Relaxed surfaces of YHfB4 (P6/mmm)

Miller indices refer to the conventional cell with roughly a = 3.2 Å, c = 7.3 Å. A slab's termination, or an adsorbate's site, needn't be the most stable one. Unless it was free, the lattice is the bulk crystal's, which may come from another functional.

A (0001) slab (16 B, 4 Hf and 4 Y atoms), relaxed in r2SCAN:
24
Lattice="3.2 0 0 0 5.5426 0 0 0 30.0692" pbc="T T F"
Y 0 0 7.802
B 1.6 0.95 9.629
B 1.6 4.593 9.629
B 0 1.856 9.651
B 0 3.687 9.651
Hf 0 0 11.329
Hf 1.6 2.771 11.339
B 1.6 0.928 13.054
B 0 1.849 13.052
B 0 3.693 13.052
B 1.6 4.615 13.054
Y 0 0 15.018
Y 1.6 2.771 15.051
B 1.6 0.922 17.017
B 0 1.844 17.015
B 0 3.699 17.015
B 1.6 4.62 17.017
Hf 0 0 18.73
Hf 1.6 2.771 18.74
B 1.6 0.915 20.418
B 0 1.822 20.44
B 0 3.721 20.44
B 1.6 4.627 20.418
Y 1.6 2.771 22.267

A (0001) slab (8 B, 2 Hf and 2 Y atoms), relaxed in r2SCAN with the first 6 atoms held:
12
Lattice="3.2 0 0 -1.6 2.7713 0 0 0 28.0872" pbc="T T F"
Hf 0 0 11.342
B 1.6 0.924 13.053
B 0 1.848 13.053
Y 0 0 15.035
B 1.6 0.924 17.017
B 0 1.848 17.017
Y 0 0 7.727
B 1.6 0.924 9.624
B 0 1.848 9.624
Hf 0 0 18.779
B 1.6 0.924 20.354
B 0 1.848 20.354

A (10-12) slab (20 B, 5 Hf and 5 Y atoms), relaxed in r2SCAN:
30
Lattice="3.2 0 0 0 9.2332 0 0 0 25.0677" pbc="T T F"
B 1.6 3.81 7.88
Y 0 5.962 7.911
B 0 8.734 8.016
Hf 1.6 1.28 8.142
B 0 3.255 8.355
B 1.6 8.117 8.586
B 0 2.088 9.891
B 1.6 6.922 9.99
Y 1.6 4.276 10.337
Hf 0 8.837 10.38
B 1.6 1.542 10.608
B 0 6.371 10.725
B 1.6 0.441 12.111
B 0 5.262 12.217
Y 0 2.579 12.534
Hf 1.6 7.196 12.534
B 0 9.129 12.851
B 1.6 4.717 12.956
B 0 8.02 14.343
B 1.6 3.616 14.46
Y 1.6 0.882 14.731
Hf 0 5.554 14.688
B 1.6 7.469 15.077
B 0 3.07 15.177
B 1.6 6.274 16.482
B 0 1.903 16.713
Hf 1.6 3.878 16.925
B 0 5.657 17.051
B 1.6 1.348 17.188
Y 0 8.429 17.157

A (10-13) slab (48 B, 12 Hf and 12 Y atoms), relaxed in r2SCAN:
72
Lattice="6.4 0 0 1.6 11.1199 0 0 0 26.3422" pbc="T T F"
Y 6.403 0.432 7.626
B 3.199 2.78 8.165
B 6.398 2.805 8.184
Hf 1.602 4.48 8.622
Hf 4.797 4.479 8.624
B 1.62 2.09 8.651
B 4.781 2.09 8.65
B 1.6 6.964 8.858
B 4.798 6.967 8.851
B 6.396 6.341 9.202
B 3.203 6.354 9.214
Y 3.194 9.056 9.352
Y 6.405 9.057 9.355
B 1.612 0.638 9.728
B 4.788 0.64 9.729
B 4.799 11.05 10.327
B 1.6 11.062 10.293
Hf 3.199 2.426 10.509
Hf 6.401 2.424 10.507
B 3.198 4.929 10.487
B 6.401 4.941 10.499
B 1.599 4.269 11.098
B 4.8 4.273 11.097
Y 1.6 6.996 11.344
Y 4.8 6.995 11.35
B 1.602 9.665 11.518
B 4.798 9.676 11.536
B 3.2 8.979 12.141
B 6.399 8.979 12.137
Hf 1.602 0.353 12.264
Hf 4.798 0.353 12.262
B 1.6 2.885 12.348
B 4.801 2.889 12.349
B 3.199 2.196 12.954
B 6.401 2.204 12.963
Y 3.202 4.91 13.176
Y 6.398 4.898 13.166
B 3.199 7.604 13.379
B 6.401 7.612 13.388
B 1.6 6.923 13.994
B 4.799 6.919 13.994
Hf 1.598 9.455 14.078
Hf 4.802 9.455 14.081
B 3.201 0.829 14.205
B 6.4 0.829 14.201
B 1.598 0.143 14.824
B 4.802 0.132 14.806
Y 1.6 2.812 14.998
Y 4.8 2.813 14.993
B 1.601 5.539 15.245
B 4.8 5.535 15.245
B 3.199 4.867 15.843
Hf 3.199 7.385 15.835
Hf 6.401 7.382 15.833
B 6.402 4.879 15.856
B 3.2 9.866 16.05
B 6.401 9.878 16.015
B 1.588 9.17 16.614
B 4.812 9.168 16.613
Y 3.195 0.751 16.987
Y 6.406 0.752 16.991
B 3.204 3.467 17.14
B 6.397 3.454 17.128
B 1.6 2.844 17.484
B 4.802 2.841 17.491
Hf 1.598 5.328 17.72
Hf 4.803 5.329 17.719
B 1.58 7.718 17.692
B 4.819 7.718 17.692
B 3.202 7.003 18.159
B 6.401 7.028 18.177
Y 3.197 9.376 18.716

A (11-24) slab (36 B, 9 Hf and 9 Y atoms), relaxed in r2SCAN:
54
Lattice="5.5426 0 0 0 9.772 0 0 0 25.1508" pbc="T T F"
Y 2.771 6.842 7.632
Hf 2.771 1.745 7.84
B 1.969 4.025 7.874
B 3.573 4.025 7.874
B 1.923 9.269 8.046
B 3.619 9.269 8.046
B 0.902 3.01 8.818
B 4.64 3.01 8.818
Y 0 5.586 8.847
Hf 0 0.665 8.939
B 0.938 8.154 9.025
B 4.605 8.154 9.025
B 1.858 1.99 10.103
B 3.685 1.99 10.103
Y 2.771 4.58 10.197
B 1.847 7.08 10.21
B 3.695 7.08 10.21
Hf 2.771 9.41 10.27
B 0.912 0.936 11.283
B 4.631 0.936 11.283
Y 0 3.497 11.332
B 0.917 6.022 11.411
B 4.626 6.022 11.411
Hf 0 8.35 11.369
B 1.836 9.663 12.518
B 3.706 9.663 12.518
Y 2.771 2.437 12.575
B 1.836 4.983 12.633
B 3.706 4.983 12.633
Hf 2.771 7.323 12.575
B 0.917 8.624 13.739
B 4.626 8.624 13.739
Y 0 1.376 13.819
Hf 0 6.296 13.782
B 0.912 3.937 13.867
B 4.631 3.937 13.867
Hf 2.771 5.236 14.881
B 1.847 7.565 14.94
B 3.695 7.565 14.94
Y 2.771 0.293 14.953
B 1.858 2.883 15.048
B 3.685 2.883 15.048
B 0.938 6.492 16.126
B 4.605 6.492 16.126
Hf 0 4.209 16.212
B 0.902 1.864 16.333
B 4.64 1.864 16.333
Y 0 9.06 16.304
B 1.923 5.377 17.104
B 3.619 5.377 17.104
B 1.969 0.849 17.277
B 3.573 0.849 17.277
Hf 2.771 3.128 17.31
Y 2.771 7.804 17.519
